Relaxed crystal structures

Ca3Hf2O7 (Cmcm), relaxed in r2SCAN:
{"group": "Cmcm", "cell": {"a": 19.794, "b": 5.72, "c": 5.701}, "sites": [["Ca", "4c", 0, 0.2248, 0.25], ["Ca", "8g", 0.1919, 0.2424, 0.25], ["Hf", "8g", 0.1012, 0.7455, 0.25], ["O", "4c", 0, 0.6351, 0.25], ["O", "8e", 0.0771, 0, 0], ["O", "8e", 0.3746, 0, 0], ["O", "8g", 0.2006, 0.849, 0.25]]}

Mg3Zr2O7 (Cmcm), relaxed in r2SCAN:
{"group": "Cmcm", "cell": {"a": 18.921, "b": 5.284, "c": 5.729}, "sites": [["Mg", "4c", 0, 0.19, 0.25], ["Mg", "8g", 0.2043, 0.2921, 0.25], ["Zr", "8g", 0.1046, 0.7483, 0.25], ["O", "4c", 0, 0.5674, 0.25], ["O", "8e", 0.067, 0, 0], ["O", "8e", 0.351, 0, 0], ["O", "8g", 0.2006, 0.9253, 0.25]]}

Sr3Zr2O7 (Cmcm), relaxed in r2SCAN:
{"group": "Cmcm", "cell": {"a": 20.741, "b": 5.895, "c": 5.812}, "sites": [["Sr", "4c", 0, 0.2425, 0.25], ["Sr", "8g", 0.188, 0.2375, 0.25], ["Zr", "8g", 0.0995, 0.7475, 0.25], ["O", "4c", 0, 0.6725, 0.25], ["O", "8e", 0.0835, 0, 0], ["O", "8e", 0.3862, 0, 0], ["O", "8g", 0.1979, 0.8184, 0.25]]}

Sr3Zr2O7 (Cmc21), relaxed in r2SCAN:
{"group": "Cmc2_1", "cell": {"a": 20.921, "b": 5.828, "c": 5.826}, "sites": [["Sr", "4a", 0, 0.2464, 0.02], ["Sr", "8b", 0.1888, 0.2392, 0.0761], ["Zr", "8b", 0.0991, 0.2514, 0.5491], ["O", "4a", 0, 0.3195, 0.5643], ["O", "8b", 0.0847, 0.0355, 0.262], ["O", "8b", 0.1112, 0.463, 0.835], ["O", "8b", 0.1971, 0.1876, 0.5281]]}

Ca3Sn2O7 (Cmcm), relaxed in r2SCAN:
{"group": "Cmcm", "cell": {"a": 19.688, "b": 5.682, "c": 5.629}, "sites": [["Ca", "4c", 0, 0.2271, 0.25], ["Ca", "8g", 0.1911, 0.2401, 0.25], ["Sn", "8g", 0.1005, 0.7465, 0.25], ["O", "4c", 0, 0.6396, 0.25], ["O", "8e", 0.0765, 0, 0], ["O", "8e", 0.3753, 0, 0], ["O", "8g", 0.2002, 0.8415, 0.25]]}
